Relaxed point defects in LaAgSi2 (Cmcm)

Each is one defect in a periodic cell, named by the atoms that it adds and removes. Nearby atoms may have rearranged, and its site needn't be the most stable one. Unless it was free, the lattice is the bulk crystal's, which may come from another functional.

One La vacancy (Ag12La11Si24), relaxed in PBEsol:
47
Lattice="8.5595 0 -4.235 2.1399 -8.7166 -4.235 -8.5595 0 -8.4699" pbc="T T T"
Si 0.032 -8.158 -13.759
Si 4.241 -8.152 -13.764
Si 0.011 -5.828 -13.751
Ag 2.135 -4.434 -13.763
La -2.139 -7.013 -11.625
La 2.141 -7.02 -11.63
Ag -4.308 -4.404 -11.627
Ag 4.279 -4.364 -11.628
Ag -0.002 -4.348 -11.631
Si -2.158 -2.932 -11.632
Si 2.145 -2.921 -11.641
Si -2.111 -0.593 -11.629
Si -0.006 -8.172 -9.512
Si 4.302 -8.17 -9.51
Si 8.606 -8.16 -9.494
Si -4.3 -5.827 -9.516
Si -0.006 -5.832 -9.514
Si 4.287 -5.83 -9.506
Ag -2.145 -4.41 -9.515
Ag 2.141 -4.41 -9.515
Ag 6.432 -4.412 -9.512
La -4.284 -1.759 -9.513
La 0.005 -1.74 -9.515
La 4.282 -1.744 -9.51
La -2.136 -7.016 -7.396
La 2.14 -7.022 -7.394
La 6.423 -7.016 -7.398
Ag 0.008 -4.352 -7.393
Ag 4.286 -4.353 -7.391
Ag 8.586 -4.394 -7.394
Si -2.142 -2.935 -7.396
Si 2.146 -2.927 -7.385
Si 6.439 -2.937 -7.388
Si -6.455 -0.587 -7.393
Si -2.148 -0.588 -7.411
Si 2.146 -0.586 -7.418
Si 4.259 -8.156 -5.263
Si 0.02 -5.831 -5.271
Si 4.268 -5.829 -5.271
Ag 2.142 -4.441 -5.255
Ag 6.421 -4.419 -5.274
La 4.276 -1.757 -5.273
La 8.563 -1.752 -5.277
La 0.006 -1.746 -5.273
Si 2.146 -2.933 -3.156
Si -2.158 -0.59 -3.137
Si 2.147 -0.589 -3.14
